Relaxed surfaces of Be3Zn2Te5 (C2)

Miller indices refer to the conventional cell with roughly a = 13.1 Å, b = 5.8 Å, c = 9.2 Å, beta = 135.0°. A slab's termination, or an adsorbate's site, needn't be the most stable one. Unless it was free, the lattice is the bulk crystal's, which may come from another functional.

A (221) slab (15 Be, 25 Te and 10 Zn atoms), relaxed in r2SCAN with the first 10 atoms held:
50
Lattice="7.1607 0 0 -2.4419 16.8402 0 0 0 22.7434" pbc="T T F"
Be 0.005 0.007 11.349
Zn 4.73 6.724 11.334
Te 0.086 7.49 11.347
Te 2.478 10.986 11.34
Te 4.671 14.376 11.252
Te 2.275 0.932 11.366
Be 2.334 3.388 11.353
Zn -0.01 10.117 11.38
Be 2.383 13.449 11.366
Te 4.682 4.1 11.492
Te 2.386 0.945 6.999
Te 4.707 4.234 7.052
Te 2.566 10.793 7.053
Te 4.998 14.383 7.113
Te -0.015 7.329 7.195
Be 2.681 3.197 7.739
Zn 0.28 9.829 7.711
Zn 2.75 13.268 7.705
Be -2.026 16.676 7.74
Be 5 6.48 7.775
Zn 3.526 0.026 9.198
Zn 5.93 3.414 9.243
Te 3.488 7.648 9.194
Be 3.532 10.14 9.214
Be -1.277 13.524 9.24
Te 6.054 0.786 9.299
Te 1.277 4.273 9.329
Be 1.189 6.728 9.252
Te -1.349 11.053 9.29
Te 1.073 14.236 9.414
Te 1.113 4.271 13.329
Te 6.048 0.875 13.382
Te 3.443 7.66 13.427
Te 1.207 14.242 13.37
Zn 3.537 0.034 13.536
Be 5.976 3.355 13.492
Be 1.166 6.752 13.453
Be 3.498 10.112 13.462
Te -1.321 10.859 13.546
Zn -1.33 13.494 13.488
Be 0.327 9.878 14.941
Be 2.65 13.236 14.948
Zn 2.663 3.068 15.021
Zn 5.123 6.499 15.004
Be -2.196 16.581 14.989
Te 2.393 10.93 15.5
Te 4.982 4.012 15.635
Te 0.219 7.586 15.56
Te 4.632 14.329 15.692
Te 2.296 0.64 15.789

A (10-2) slab (15 Be, 25 Te and 10 Zn atoms), relaxed in r2SCAN:
50
Lattice="5.8455 0 0 0 20.6338 0 0 0 22.7194" pbc="T T F"
Te 4.448 6.274 6.939
Te 4.572 18.528 7.028
Te 4.295 14.565 7.133
Te 4.271 1.878 7.164
Te 4.301 10.173 7.156
Zn 5.518 4.062 7.691
Be 5.529 8.231 7.745
Zn 5.515 12.372 7.729
Be 5.542 16.489 7.764
Be 5.539 20.58 7.756
Te 1.558 0.027 9.223
Zn 3.086 6.194 9.203
Be 3.031 14.443 9.237
Zn 3.051 18.49 9.183
Be 3.021 2.006 9.276
Te 1.48 8.308 9.314
Be 3.029 10.239 9.253
Te 1.749 12.34 9.264
Te 1.48 16.374 9.332
Te 1.604 4.005 9.395
Te 4.387 10.161 11.349
Zn 0.092 12.305 11.313
Te 4.45 14.48 11.276
Te 4.387 2.109 11.371
Be 0.114 4.046 11.359
Te 4.652 6.135 11.36
Be 0.114 8.224 11.36
Be 0.071 16.452 11.36
Te 4.45 18.424 11.443
Zn 0.092 20.599 11.406
Te 1.604 8.265 13.325
Te 1.48 3.963 13.405
Be 3.021 10.265 13.443
Te 1.48 16.53 13.387
Be 3.029 2.032 13.467
Zn 3.086 6.076 13.516
Te 1.558 12.243 13.496
Zn 3.051 14.414 13.536
Be 3.031 18.461 13.482
Te 1.749 20.564 13.455
Be 5.529 4.039 14.974
Zn 5.518 8.209 15.028
Be 5.539 12.324 14.964
Be 5.542 16.416 14.956
Zn 5.515 20.532 14.99
Te 4.301 2.098 15.564
Te 4.271 10.392 15.555
Te 4.295 18.34 15.586
Te 4.572 14.377 15.691
Te 4.448 5.996 15.78

A (30-1) slab (15 Be, 25 Te and 10 Zn atoms), relaxed in r2SCAN:
50
Lattice="5.8455 0 0 0 20.6042 0 0 0 22.716" pbc="T T F"
Te 4.365 3.891 6.953
Te 4.238 20.511 7.023
Te 4.601 8.218 7.07
Te 4.43 12.512 7.127
Te 4.349 16.468 7.221
Be 3.236 1.946 7.715
Zn 3.268 6.103 7.677
Zn 3.25 10.307 7.716
Be 3.222 14.451 7.799
Be 3.214 18.488 7.761
Zn 5.679 4.076 9.236
Be 5.726 12.352 9.209
Te 1.299 14.386 9.206
Be 5.769 16.42 9.225
Te 1.352 18.409 9.217
Zn 5.708 20.581 9.214
Te 1.513 2.03 9.343
Be 5.714 8.25 9.256
Te 1.325 6.254 9.376
Te 1.259 10.297 9.364
Te 4.308 12.234 11.245
Te 4.195 8.214 11.258
Be 2.81 10.269 11.288
Zn 2.853 14.421 11.337
Be 2.81 2.066 11.428
Be 2.776 6.168 11.358
Te 4.51 16.47 11.358
Zn 2.853 18.519 11.379
Te 4.308 0.101 11.471
Te 4.195 4.121 11.458
Te 1.325 6.081 13.34
Te 1.259 2.038 13.352
Te 1.513 10.305 13.373
Be 5.714 4.085 13.46
Zn 5.679 8.259 13.48
Zn 5.708 12.359 13.502
Te 1.352 14.531 13.499
Be 5.769 16.519 13.491
Te 1.299 18.554 13.51
Be 5.726 20.588 13.507
Be 3.222 18.488 14.917
Zn 3.25 2.028 15
Zn 3.268 6.232 15.039
Be 3.236 10.389 15.001
Be 3.214 14.451 14.955
Te 4.349 16.471 15.495
Te 4.601 4.117 15.646
Te 4.43 20.427 15.589
Te 4.238 12.429 15.693
Te 4.365 8.444 15.763

A (42-3) slab (15 Be, 25 Te and 10 Zn atoms), relaxed in r2SCAN with the first 10 atoms held:
50
Lattice="7.1301 0 0 -2.2845 16.8562 0 0 0 22.7844" pbc="T T F"
Te -0.012 7.618 11.265
Te 4.9 14.4 11.283
Te 2.363 0.71 11.38
Zn 2.417 3.345 11.391
Be 4.803 6.776 11.354
Be 0.045 10.083 11.419
Zn 2.428 13.509 11.376
Be 4.84 16.849 11.376
Te 4.854 4.323 11.519
Te 2.367 10.882 11.483
Te 4.749 4.236 7.006
Te 2.561 11.022 6.965
Te 4.901 14.113 7.139
Te 2.607 0.894 7.199
Te 0.06 7.391 7.159
Zn 0.382 9.884 7.715
Be 2.758 13.261 7.738
Zn -1.914 16.595 7.734
Be 2.75 3.209 7.761
Be 5.068 6.465 7.769
Zn 5.887 3.42 9.244
Te 1.247 4.288 9.243
Be 1.201 6.743 9.241
Zn 3.58 10.148 9.237
Be -1.109 13.513 9.241
Te 1.207 14.371 9.186
Te 3.571 7.49 9.314
Be 1.257 16.851 9.289
Te 5.866 0.795 9.421
Te -1.085 11.067 9.472
Te 5.882 0.88 13.321
Te 3.648 7.665 13.333
Te -1.156 10.843 13.433
Be 3.565 0.038 13.477
Be 5.935 3.345 13.54
Zn 1.161 6.807 13.53
Be 3.608 10.105 13.484
Te 1.13 4.152 13.574
Zn -1.164 13.488 13.554
Te 1.305 14.433 13.567
Be 2.722 3.105 14.991
Be 0.382 9.901 14.994
Be 2.758 13.236 15.016
Zn 5.166 6.515 15.078
Zn -1.989 16.598 15.055
Te 2.485 10.915 15.52
Te 2.581 0.816 15.589
Te 4.828 4.014 15.628
Te 0.2 7.69 15.831
Te 4.784 14.166 15.818
